Relaxed structures from a DFT study of an O vacancy near the interface of Al2O3 on GaN(0001)

They can include metastable forms and reference structures, such as a clean host or a free molecule. Learned potentials proposed many of the starting structures, and made any amorphous part.

A periodic cell (Al52Ga75H4N75O78, charge +2), relaxed in r2SCAN:
284
Lattice="11.4785 0 0 -0.4415 11.47 0 -0.3313 -0.3754 23.6772" pbc="T T T"
N 3.437 0.873 0.032
N 7.892 5.481 0.043
N 8.772 2.437 0.128
N 2.554 3.965 0.071
N 10.978 4.764 0.142
N 6.982 8.542 0.14
N 0.811 10.04 0.088
N 6.559 0.164 0.231
N 0.356 1.66 0.207
N 4.766 6.25 0.152
N 3.93 9.365 0.172
N 1.705 7.037 0.257
N 10.061 7.805 0.306
N 9.171 10.866 0.291
Ga 5.192 1.469 0.705
Ga 2.159 2.182 0.747
Ga 7.389 3.725 0.685
Ga 10.5 2.989 0.794
Ga 4.331 4.462 0.753
Ga 1.251 5.22 0.809
Ga 9.597 5.982 0.827
Ga 6.577 6.737 0.767
Ga 3.504 7.562 0.811
Ga 5.694 9.816 0.828
Ga 2.561 10.59 0.784
Ga 10.978 11.311 0.819
Ga 8.323 0.713 0.865
Ga 0.353 8.312 0.873
Ga 8.7 9.061 0.896
N 5.199 1.438 2.672
N 2.124 2.195 2.695
N 10.517 2.964 2.735
N 7.406 3.721 2.672
N 4.321 4.483 2.707
N 1.247 5.253 2.745
N 6.543 6.781 2.724
N 3.452 7.559 2.746
N 2.555 10.613 2.727
N 8.301 0.684 2.785
N 9.626 6.004 2.766
N 0.366 8.315 2.792
N 8.735 9.081 2.813
N 5.662 9.85 2.759
N 10.967 11.364 2.753
Ga 5.652 3.213 3.34
Ga 6.521 0.177 3.375
Ga 3.446 0.929 3.358
Ga 0.362 1.687 3.376
Ga 8.738 2.478 3.376
Ga 2.565 3.972 3.372
Ga 10.959 4.742 3.395
Ga 7.849 5.494 3.362
Ga 4.776 6.269 3.354
Ga 1.693 7.034 3.402
Ga 10.067 7.794 3.403
Ga 6.967 8.562 3.407
Ga 3.887 9.347 3.38
Ga 0.806 10.101 3.415
Ga 9.19 10.875 3.406
N 6.52 0.184 5.32
N 3.432 0.938 5.312
N 0.353 1.694 5.327
N 8.742 2.473 5.329
N 5.646 3.227 5.296
N 2.548 3.986 5.326
N 10.95 4.751 5.344
N 7.851 5.518 5.31
N 4.763 6.292 5.306
N 1.673 7.043 5.346
N 10.067 7.81 5.346
N 6.97 8.59 5.347
N 3.873 9.357 5.327
N 9.189 10.883 5.35
N 0.792 10.107 5.353
Ga 7.408 3.742 5.949
Ga 4.322 4.505 5.926
Ga 6.532 6.798 5.945
Ga -0.083 -0.083 5.99
Ga 8.291 0.683 5.958
Ga 5.193 1.452 5.951
Ga 2.11 2.204 5.974
Ga 10.511 2.966 5.975
Ga 1.231 5.264 5.987
Ga 9.613 6.027 5.957
Ga 3.44 7.569 5.952
Ga 0.35 8.323 5.985
Ga 8.749 9.094 5.972
Ga 5.639 9.872 5.959
Ga 2.552 10.63 5.975
N -0.075 -0.082 7.945
N 8.285 0.678 7.911
N 5.175 1.466 7.903
N 2.097 2.214 7.939
N 10.511 2.964 7.938
N 7.405 3.753 7.899
N 4.313 4.526 7.873
N 9.603 6.036 7.904
N 6.535 6.826 7.889
N 3.428 7.587 7.903
N 0.346 8.33 7.939
N 8.763 9.103 7.92
N 5.628 9.894 7.908
N 2.535 10.642 7.927
N 1.215 5.275 7.959
Ga 6.508 0.211 8.548
Ga 8.725 2.462 8.519
Ga 5.629 3.252 8.502
Ga 2.57 3.997 8.529
Ga 7.84 5.544 8.537
Ga 4.767 6.314 8.486
Ga 6.976 8.627 8.499
Ga 3.862 9.376 8.538
Ga 3.423 0.944 8.568
Ga 0.343 1.683 8.605
Ga 10.897 4.767 8.555
Ga 1.676 7.076 8.56
Ga 10.064 7.801 8.57
Ga 0.79 10.101 8.602
Ga 9.192 10.894 8.56
N 5.615 3.28 10.446
N 4.772 6.34 10.416
N 6.984 8.684 10.433
N 6.47 0.265 10.511
N 3.394 0.956 10.543
N 8.71 2.469 10.459
N 2.588 4.007 10.501
N 10.857 4.774 10.53
N 7.806 5.556 10.497
N 1.687 7.065 10.548
N 10.065 7.78 10.526
N 3.846 9.399 10.489
N 9.213 10.916 10.507
N 0.332 1.666 10.616
N 0.801 10.062 10.574
Ga 7.388 3.753 11.021
Ga 1.202 5.258 10.958
Ga 6.51 6.889 11.049
Ga 5.632 9.927 11.049
Ga 5.139 1.545 11.124
Ga 2.1 2.245 11.139
Ga 10.442 2.959 11.076
Ga 4.36 4.59 11.075
Ga 3.478 7.607 11.078
Ga 8.768 9.137 11.053
Ga 8.274 0.686 11.158
Ga 0.331 8.281 11.222
Ga 2.536 10.64 11.199
Ga -0.081 -0.168 11.278
Ga 9.518 6.052 11.258
H 8.291 0.622 12.688
O 1.082 5.077 12.799
O 6.568 7.396 12.817
O 7.316 3.436 12.863
O 3.841 7.525 12.89
O 9.049 9.032 12.889
O 5.358 9.959 12.878
O 4.749 2.062 12.954
O 10.386 3.033 13.01
O 4.719 4.799 12.953
O 1.909 2.462 13.062
O 8.966 6.184 13.098
O 0.235 7.97 13.141
O -0.25 10.763 13.091
O 2.591 10.947 13.11
Al 0.547 3.567 13.594
Al 8.124 7.737 13.631
Al 5.677 3.434 13.758
Al 5.303 8.333 13.796
Al 8.734 2.948 13.86
Al 3.966 6.098 13.927
Al 0.826 6.464 13.876
Al 4.192 10.765 13.937
Al 10.537 9.255 14.013
Al 3.336 2.163 14.098
Al 1.111 11.238 14.306
O 8.591 1.347 14.677
O -0.412 5.665 14.788
O 2.383 6.199 14.773
Al 9.291 5.807 14.878
O 6.929 8.617 14.861
O 5.418 0.493 14.973
O 0.31 0.957 15.01
O 4.143 3.467 15.048
O 5.075 6.837 15.046
O 4.235 9.352 14.977
O 9.495 7.718 15.086
O 6.693 2.985 15.212
O 9.043 4.043 15.173
O 9.431 10.258 15.2
Al 10.048 0.501 15.266
O 2.932 0.841 15.256
O 0.788 3.593 15.326
O 0.731 9.773 15.287
Al 6.959 1.165 15.544
O 7.501 5.91 15.687
Al 7.956 9.617 15.934
Al 6.482 7.3 16.122
Al 0.267 2.229 16.252
Al 7.491 4.2 16.312
Al -0.139 4.943 16.426
Al 4.398 0.832 16.529
Al 2.371 6.39 16.542
O 7.226 11.104 16.506
Al 4.03 9.07 16.657
O 10.231 1.427 16.765
Al 4.314 3.84 16.78
O 2.528 8.142 16.831
Al 0.99 9.12 16.891
O 9.733 5.806 16.963
Al 9.597 7.583 16.988
O 0.775 6.235 17.095
O 7.953 8.286 17.117
O 6.077 1.415 17.174
O 5.917 4.416 17.39
O 3.259 5.145 17.442
O 5.301 8.001 17.353
O 10.797 8.836 17.411
O 3.917 10.694 17.424
O 3.701 2.29 17.468
O -0.06 3.45 17.573
O 8.523 3.772 17.781
Al 7.129 0.377 18.046
Al 9.591 2.428 18.059
O 1.597 9.748 18.528
Al 9.085 5.344 18.664
O 8.51 1.145 18.757
O 9.715 7.236 19.019
Al 5.096 7.628 19.077
Al 10.261 9.187 19.101
Al 5.955 4.624 19.196
O 5.877 10.78 19.208
O -0.576 11.011 19.191
Al 3.495 2.335 19.266
Al 4.037 10.592 19.297
O 3.128 0.553 19.408
Al 0.288 3.48 19.438
O 2.136 3.551 19.351
Al 2.935 5.253 19.358
O 4.675 5.956 19.435
O 3.755 8.75 19.433
O 8.727 10.104 19.385
O 10.664 2.085 19.491
O 10.676 4.922 19.483
O 1.691 6.556 19.537
Al 1.114 11.138 19.491
Al 9.877 0.432 19.677
O 7.577 5.203 19.697
Al 1.968 8.326 19.695
O 4.962 3.222 19.763
Al -0.19 6.615 19.807
Al 7.116 9.692 19.848
O 6.521 8.091 19.925
O 0.135 8.468 20.098
O 3.888 10.64 21.241
O 0.543 3.616 21.321
O 3.106 5.034 21.278
O 1.109 11.085 21.279
O 9.382 0.594 21.416
O 6.796 2.009 21.378
O 3.371 2.182 21.409
O 2.057 8.581 21.5
Al 5.369 2.935 21.637
O 8.991 3.826 21.587
O 5.866 4.76 21.56
O 10.803 6.299 21.567
O 7.245 9.762 21.621
Al 7.649 5.123 21.663
O 8.038 6.91 21.723
O 4.847 7.626 21.724
Al 3.123 0.407 21.831
O 10.044 9.223 21.762
Al 8.409 2.098 21.927
Al 2.241 3.595 21.874
Al 10.62 4.51 21.949
Al 6.652 8.061 21.883
Al 0.47 9.456 21.865
Al 4.507 5.867 21.969
Al 3.684 8.987 21.998
Al 9.64 7.49 22.163
Al 8.779 10.448 22.155
H 6.283 -0.221 22.888
H -0.003 1.266 22.864
H 1.355 6.691 22.914
N 5.274 2.845 23.637

A periodic cell (Al52Ga75H4N75O78), relaxed in r2SCAN:
284
Lattice="11.4785 0 0 -0.4415 11.47 0 -0.3313 -0.3754 23.6772" pbc="T T T"
N 0.795 10.095 0.028
N 8.756 2.457 0.122
N 2.547 4 0.077
N 10.965 4.792 0.094
N 7.878 5.503 0.053
N 6.546 0.177 0.229
N 0.343 1.689 0.188
N 4.754 6.27 0.17
N 1.693 7.068 0.246
N 6.965 8.552 0.15
N 3.908 9.374 0.181
N 10.052 7.836 0.298
N 9.153 10.881 0.295
Ga 5.165 1.485 0.666
Ga 2.163 2.194 0.698
Ga 7.376 3.742 0.677
Ga 2.544 10.635 0.73
Ga 10.49 3.022 0.757
Ga 4.322 4.477 0.756
Ga 1.23 5.244 0.779
Ga 9.596 6.003 0.797
Ga 6.564 6.749 0.772
Ga 3.488 7.58 0.811
Ga 0.35 8.364 0.825
Ga 5.674 9.831 0.818
Ga 10.968 11.339 0.79
Ga 8.307 0.735 0.853
Ga 8.686 9.077 0.89
N 5.189 1.448 2.66
N 2.117 2.207 2.671
N 10.51 2.98 2.716
N 7.401 3.733 2.678
N 4.313 4.496 2.717
N 1.235 5.268 2.73
N 6.535 6.792 2.734
N 2.544 10.631 2.701
N 10.957 11.38 2.737
N 8.291 0.697 2.781
N 9.622 6.019 2.752
N 3.442 7.57 2.752
N 0.361 8.338 2.764
N 8.726 9.093 2.813
N 5.652 9.862 2.758
Ga 3.437 0.942 3.338
Ga 5.646 3.22 3.33
Ga 6.51 0.191 3.364
Ga 0.357 1.703 3.352
Ga 8.735 2.491 3.365
Ga 2.552 3.983 3.353
Ga 10.951 4.755 3.38
Ga 7.848 5.505 3.355
Ga 4.767 6.281 3.355
Ga 1.678 7.048 3.383
Ga 10.066 7.807 3.384
Ga 6.958 8.574 3.403
Ga 3.872 9.365 3.364
Ga 0.8 10.119 3.395
Ga 9.183 10.888 3.393
N 6.517 0.188 5.317
N 3.426 0.943 5.303
N 0.349 1.699 5.314
N 8.742 2.475 5.326
N 5.644 3.228 5.295
N 2.542 3.989 5.317
N 10.947 4.753 5.337
N 7.851 5.522 5.311
N 4.76 6.295 5.311
N 1.666 7.046 5.336
N 10.066 7.813 5.336
N 6.966 8.594 5.348
N 3.867 9.363 5.32
N 0.787 10.112 5.343
N 9.186 10.887 5.345
Ga 5.187 1.454 5.949
Ga 7.408 3.743 5.947
Ga 4.316 4.505 5.922
Ga 6.532 6.8 5.945
Ga 3.433 7.573 5.946
Ga 11.392 -0.078 5.985
Ga 8.288 0.686 5.957
Ga 2.105 2.207 5.968
Ga 10.511 2.969 5.973
Ga 1.227 5.266 5.982
Ga 9.614 6.029 5.957
Ga 0.347 8.326 5.979
Ga 8.748 9.096 5.967
Ga 5.634 9.876 5.956
Ga 2.547 10.635 5.97
N -0.076 -0.088 7.944
N 8.286 0.673 7.915
N 5.171 1.459 7.904
N 2.094 2.208 7.935
N 10.516 2.959 7.938
N 7.409 3.745 7.901
N 4.312 4.518 7.871
N 9.608 6.027 7.908
N 6.539 6.82 7.891
N 3.426 7.581 7.899
N 0.348 8.319 7.935
N 8.765 9.096 7.918
N 5.629 9.889 7.907
N 2.534 10.638 7.924
N 1.217 5.266 7.957
Ga 8.734 2.457 8.531
Ga 5.632 3.245 8.504
Ga 2.57 3.987 8.538
Ga 7.844 5.536 8.545
Ga 4.767 6.309 8.485
Ga 6.978 8.623 8.507
Ga 3.862 9.369 8.539
Ga 6.506 0.207 8.557
Ga 3.416 0.941 8.58
Ga 0.344 1.677 8.619
Ga 10.903 4.758 8.574
Ga 1.676 7.063 8.57
Ga 10.065 7.793 8.578
Ga 0.789 10.091 8.603
Ga 9.192 10.884 8.568
N 5.625 3.266 10.445
N 4.78 6.33 10.41
N 6.987 8.674 10.439
N 6.47 0.256 10.52
N 8.73 2.457 10.469
N 2.599 3.984 10.505
N 10.872 4.757 10.549
N 7.814 5.541 10.504
N 10.068 7.762 10.53
N 3.85 9.384 10.484
N 9.211 10.895 10.515
N 3.385 0.947 10.553
N 0.336 1.648 10.624
N 1.695 7.039 10.555
N 0.803 10.035 10.566
Ga 7.398 3.734 11.034
Ga 1.218 5.227 11.002
Ga 5.131 1.536 11.139
Ga 10.462 2.944 11.13
Ga 4.37 4.577 11.077
Ga 6.516 6.875 11.06
Ga 3.484 7.593 11.088
Ga 8.772 9.116 11.084
Ga 5.632 9.916 11.067
Ga 8.279 0.675 11.171
Ga 2.091 2.237 11.194
Ga 0.336 8.254 11.241
Ga 2.535 10.62 11.203
Ga 9.529 6.032 11.28
Ga -0.518 11.278 11.287
H 8.298 0.613 12.701
O 1.148 5.011 12.831
O 6.597 7.379 12.822
O 7.325 3.388 12.866
O 4.76 4.804 12.934
O 3.868 7.505 12.89
O 9.074 8.974 12.908
O 5.35 9.945 12.889
O 4.726 2.068 12.954
O 10.395 3.004 13.049
O 1.876 2.451 13.1
O 9.001 6.13 13.116
O 0.24 7.89 13.142
O -0.239 10.717 13.07
O 2.587 10.888 13.092
Al 8.156 7.675 13.663
Al 5.682 3.418 13.764
Al 0.511 3.571 13.79
Al 5.326 8.322 13.814
Al 8.742 2.897 13.883
Al 3.984 6.08 13.936
Al 0.833 6.395 13.897
Al 4.176 10.761 13.965
Al 3.312 2.185 14.116
Al 10.568 9.219 14.055
Al 1.108 11.209 14.301
O 8.625 1.309 14.712
O -0.36 5.392 14.728
O 2.398 6.205 14.781
Al 9.341 5.739 14.921
O 6.967 8.593 14.861
O 5.474 0.472 14.957
O 4.138 3.523 15.011
O 5.101 6.822 15.041
O 4.241 9.333 14.991
O 0.361 0.86 15.079
O 9.606 7.64 15.088
O 3.019 0.786 15.199
O 6.684 2.963 15.214
O 9.019 3.992 15.188
O 0.722 9.699 15.229
O 9.443 10.236 15.205
Al 10.111 0.496 15.339
O 0.857 3.377 15.519
Al 6.994 1.135 15.56
O 7.522 5.896 15.646
Al 7.982 9.596 15.956
Al 6.51 7.28 16.133
Al 7.497 4.186 16.311
Al 4.436 0.83 16.52
Al -0.098 4.755 16.452
O 7.226 11.058 16.525
Al 0.56 1.898 16.645
Al 2.341 6.409 16.551
Al 4.32 3.897 16.746
Al 4.017 9.077 16.681
O 10.268 1.338 16.858
O 9.753 5.737 16.929
O 2.491 8.162 16.852
Al 0.977 9.207 16.893
O 0.741 6.154 17.028
Al 9.65 7.522 17.016
O 7.986 8.218 17.088
O 6.109 1.399 17.169
O 5.306 8 17.345
O 3.769 2.333 17.398
O 5.922 4.472 17.356
O 3.272 5.19 17.43
O 10.797 8.838 17.41
O 3.934 10.707 17.418
O -0.177 3.42 17.68
O 8.492 3.757 17.799
Al 7.139 0.351 18.053
Al 9.616 2.431 18.065
O 1.559 9.887 18.482
Al 9.108 5.305 18.672
O 8.477 1.157 18.768
O 9.727 7.169 18.971
Al 1.457 0.064 19.09
Al 5.064 7.653 19.07
Al 10.254 9.256 19.089
Al 3.493 2.374 19.166
Al 5.947 4.653 19.167
O 5.873 10.776 19.216
O 8.655 10.07 19.338
Al 4.049 10.634 19.32
O -0.665 10.969 19.301
O 2.161 3.624 19.363
Al 2.921 5.31 19.361
O 4.665 5.983 19.435
O 3.73 8.79 19.39
O 3.372 0.614 19.538
Al 0.297 3.401 19.464
O 1.691 6.636 19.487
O 10.548 2.114 19.61
O 10.677 4.9 19.599
Al 1.922 8.45 19.643
Al 9.827 0.443 19.696
O 4.947 3.274 19.725
O 7.566 5.212 19.7
Al -0.178 6.635 19.805
O 6.487 8.082 19.94
Al 7.081 9.683 19.864
O 0.103 8.486 20.06
O 1.553 -0.256 21.128
O 0.559 3.589 21.347
O 3.064 5.115 21.298
O 3.951 10.62 21.287
O 9.298 0.588 21.431
O 6.749 2.041 21.392
O 3.436 2.281 21.479
O 2.027 8.666 21.462
Al 5.305 2.955 21.613
O 8.955 3.848 21.598
O 5.836 4.786 21.581
O 10.819 6.347 21.577
O 7.218 9.754 21.635
Al 3.137 0.446 21.653
Al 7.624 5.138 21.651
O 8.034 6.926 21.729
O 4.819 7.645 21.741
O 10.021 9.261 21.743
Al 0.463 9.616 21.739
Al 8.372 2.117 21.907
Al 2.255 3.632 21.869
Al 10.612 4.533 21.854
Al 6.629 8.06 21.886
Al 4.486 5.895 21.981
Al 3.653 9.008 22.001
Al 9.645 7.529 22.148
Al 8.746 10.453 22.157
H -0.003 1.293 22.843
H 6.258 -0.219 22.885
H 1.35 6.726 22.903
N 3.099 0.521 23.634
N 5.27 2.872 23.659

A periodic cell (Al52Ga75H4N75O78), relaxed in r2SCAN:
284
Lattice="11.4785 0 0 -0.4415 11.47 0 -0.3313 -0.3754 23.6772" pbc="T T T"
N 7.885 5.504 0.046
N 0.799 10.096 0.03
N 8.762 2.461 0.119
N 2.546 4.003 0.062
N 10.973 4.79 0.121
N 6.971 8.556 0.146
N 6.55 0.179 0.224
N 0.347 1.691 0.186
N 4.758 6.273 0.167
N 1.697 7.068 0.242
N 3.912 9.378 0.174
N 10.06 7.835 0.287
N 9.161 10.889 0.283
Ga 5.169 1.486 0.664
Ga 2.166 2.198 0.697
Ga 7.379 3.744 0.678
Ga 2.55 10.638 0.73
Ga 8.311 0.735 0.85
Ga 10.494 3.014 0.772
Ga 4.323 4.479 0.75
Ga 1.243 5.247 0.791
Ga 9.598 6.009 0.806
Ga 6.569 6.753 0.77
Ga 3.492 7.585 0.811
Ga 0.356 8.365 0.826
Ga 5.677 9.833 0.816
Ga 10.973 11.34 0.792
Ga 8.694 9.082 0.882
N 5.194 1.446 2.653
N 2.122 2.205 2.666
N 10.515 2.975 2.721
N 7.406 3.731 2.673
N 4.317 4.492 2.708
N 1.242 5.266 2.734
N 6.541 6.788 2.728
N 3.447 7.567 2.748
N 2.549 10.628 2.697
N 10.962 11.377 2.735
N 8.297 0.694 2.775
N 9.626 6.017 2.753
N 0.365 8.333 2.762
N 8.732 9.091 2.804
N 5.657 9.858 2.753
Ga 3.441 0.939 3.336
Ga 5.65 3.217 3.329
Ga 6.515 0.187 3.361
Ga 0.364 1.698 3.356
Ga 8.738 2.486 3.367
Ga 2.558 3.978 3.357
Ga 10.956 4.751 3.385
Ga 7.852 5.501 3.358
Ga 4.772 6.277 3.353
Ga 1.684 7.046 3.388
Ga 10.07 7.805 3.387
Ga 6.964 8.57 3.4
Ga 3.877 9.362 3.364
Ga 0.805 10.115 3.395
Ga 9.188 10.884 3.394
N 6.523 0.179 5.31
N 3.431 0.934 5.295
N 0.355 1.689 5.313
N 8.748 2.468 5.322
N 5.65 3.221 5.288
N 2.547 3.98 5.314
N 10.952 4.745 5.338
N 7.856 5.513 5.309
N 4.765 6.287 5.306
N 1.672 7.038 5.336
N 10.071 7.804 5.336
N 6.972 8.584 5.342
N 3.873 9.354 5.316
N 0.792 10.102 5.339
N 9.192 10.877 5.341
Ga 5.192 1.445 5.944
Ga 7.413 3.734 5.948
Ga 4.321 4.496 5.922
Ga 6.536 6.791 5.947
Ga 3.439 7.564 5.949
Ga -0.08 -0.088 5.988
Ga 8.295 0.677 5.955
Ga 2.111 2.197 5.97
Ga 10.516 2.958 5.976
Ga 1.233 5.256 5.986
Ga 9.618 6.02 5.962
Ga 0.352 8.317 5.982
Ga 8.752 9.087 5.969
Ga 5.64 9.866 5.953
Ga 2.552 10.626 5.969
N -0.069 -0.103 7.944
N 8.297 0.662 7.906
N 5.178 1.445 7.89
N 2.1 2.193 7.93
N 10.522 2.943 7.937
N 7.417 3.732 7.896
N 4.315 4.504 7.866
N 9.611 6.013 7.911
N 6.543 6.805 7.891
N 3.431 7.567 7.899
N 0.352 8.305 7.935
N 8.769 9.081 7.918
N 5.635 9.873 7.899
N 2.539 10.623 7.917
N 1.221 5.252 7.956
Ga 6.516 0.194 8.544
Ga 8.739 2.444 8.535
Ga 5.636 3.229 8.501
Ga 2.574 3.969 8.542
Ga 4.771 6.29 8.489
Ga 6.982 8.608 8.509
Ga 3.867 9.357 8.537
Ga 3.425 0.925 8.581
Ga 0.354 1.662 8.627
Ga 10.907 4.74 8.574
Ga 7.847 5.52 8.553
Ga 1.68 7.048 8.572
Ga 10.071 7.78 8.581
Ga 0.797 10.075 8.606
Ga 9.198 10.871 8.568
N 5.629 3.249 10.426
N 4.781 6.307 10.414
N 6.99 8.654 10.441
N 6.492 0.237 10.488
N 3.399 0.92 10.536
N 8.735 2.444 10.472
N 2.599 3.964 10.504
N 10.874 4.733 10.547
N 7.816 5.524 10.514
N 10.073 7.743 10.535
N 3.855 9.369 10.479
N 9.218 10.874 10.513
N 0.347 1.628 10.625
N 1.698 7.02 10.556
N 0.809 10.01 10.568
Ga 7.389 3.711 11.049
Ga 1.222 5.206 10.998
Ga 10.469 2.918 11.134
Ga 4.372 4.545 11.076
Ga 6.514 6.859 11.063
Ga 3.489 7.578 11.08
Ga 8.775 9.098 11.085
Ga 5.638 9.913 11.052
Ga 8.282 0.658 11.165
Ga 5.156 1.508 11.155
Ga 2.124 2.205 11.214
Ga 2.54 10.61 11.207
Ga 9.536 6.009 11.272
Ga 0.342 8.231 11.25
Ga -0.511 11.259 11.281
H 8.316 0.598 12.697
O 1.091 5.015 12.828
O 6.582 7.367 12.829
O 4.831 1.887 12.931
O 7.297 3.372 12.872
O 4.723 4.741 12.939
O 3.877 7.5 12.883
O 9.068 8.945 12.913
O 5.35 9.986 12.871
O 1.824 2.453 13.056
O 10.367 2.994 13.067
O 9.028 6.112 13.131
O -0.251 10.673 13.062
O 2.558 10.853 13.099
O 0.224 7.842 13.159
Al 5.58 3.276 13.75
Al 8.141 7.654 13.659
Al 0.471 3.582 13.786
Al 5.299 8.368 13.8
Al 8.7 2.889 13.877
Al 4.011 6.066 13.916
Al 0.828 6.362 13.929
Al 4.18 10.881 13.92
Al 10.561 9.19 14.058
Al 1.106 11.149 14.282
Al 2.768 2.409 14.576
O 8.6 1.311 14.729
O -0.303 5.214 14.808
O 2.414 6.184 14.762
Al 9.337 5.714 14.915
O 6.96 8.603 14.851
O 5.47 0.468 15.036
O 4.098 3.525 15.042
O 4.245 9.403 14.955
O 0.347 0.802 15.074
O 5.078 6.844 15.055
O 9.648 7.603 15.093
O 6.636 2.966 15.226
O 8.971 3.99 15.184
O 0.696 9.647 15.219
O 9.418 10.227 15.203
Al 10.093 0.489 15.33
O 2.965 0.771 15.274
O 1.29 3.155 15.381
Al 6.977 1.16 15.591
O 7.523 5.921 15.654
Al 7.944 9.627 15.948
Al 6.496 7.3 16.121
Al 7.458 4.2 16.289
Al 4.434 0.844 16.531
Al 2.401 6.471 16.515
Al 0.612 1.845 16.64
Al -0.152 4.968 16.608
Al 4.05 9.137 16.642
O 7.219 11.082 16.555
O 10.282 1.384 16.826
Al 4.322 3.925 16.764
O 2.548 8.208 16.828
O 9.742 5.787 16.94
O 0.75 6.378 16.944
Al 0.975 9.163 16.882
Al 9.63 7.58 17.006
O 7.973 8.248 17.076
O 6.106 1.438 17.215
O 5.314 8.042 17.34
O 3.76 2.359 17.41
O 5.916 4.505 17.37
O 3.24 5.215 17.429
O 10.777 8.878 17.419
O 3.951 10.729 17.444
O -0.043 3.466 17.535
O 8.501 3.8 17.778
Al 9.582 2.445 18.019
Al 7.129 0.374 18.078
O 1.551 9.876 18.468
Al 9.083 5.345 18.682
O 8.483 1.186 18.761
Al 1.472 0.069 19.047
O 9.702 7.198 18.977
Al 5.064 7.68 19.059
Al 10.258 9.29 19.097
Al 3.502 2.385 19.182
Al 5.944 4.675 19.184
O 5.878 10.797 19.244
O 8.662 10.106 19.344
Al 4.053 10.646 19.33
O -0.653 11.002 19.3
Al 0.319 3.444 19.404
O 2.172 3.642 19.361
O 10.725 4.942 19.448
Al 2.924 5.336 19.362
O 4.664 6.006 19.424
O 3.73 8.804 19.415
O 3.356 0.62 19.529
O 10.568 2.169 19.518
O 1.681 6.648 19.468
Al 1.922 8.462 19.644
Al 9.845 0.484 19.678
O 4.954 3.288 19.731
O 7.567 5.222 19.709
Al -0.189 6.658 19.797
O 6.49 8.098 19.934
Al 7.09 9.697 19.864
O 0.1 8.496 20.06
O 1.551 -0.252 21.136
O 0.548 3.623 21.311
O 3.065 5.134 21.291
O 3.947 10.637 21.29
O 9.329 0.62 21.417
O 6.763 2.065 21.383
O 3.428 2.291 21.461
O 10.789 6.318 21.546
O 2.025 8.666 21.464
Al 5.313 2.965 21.616
O 8.978 3.86 21.585
O 5.839 4.801 21.573
O 7.23 9.767 21.634
Al 3.127 0.453 21.659
Al 7.63 5.147 21.661
O 8.032 6.936 21.726
O 4.825 7.655 21.74
O 10.026 9.266 21.737
Al 0.468 9.626 21.748
Al 8.382 2.131 21.909
Al 2.248 3.647 21.852
Al 10.621 4.525 21.915
Al 6.633 8.074 21.885
Al 4.489 5.908 21.983
Al 3.654 9.016 21.993
Al 9.644 7.531 22.138
Al 8.761 10.473 22.143
H -0.003 1.291 22.842
H 6.262 -0.221 22.88
H 1.361 6.725 22.899
N 3.101 0.528 23.633
N 5.273 2.874 23.65
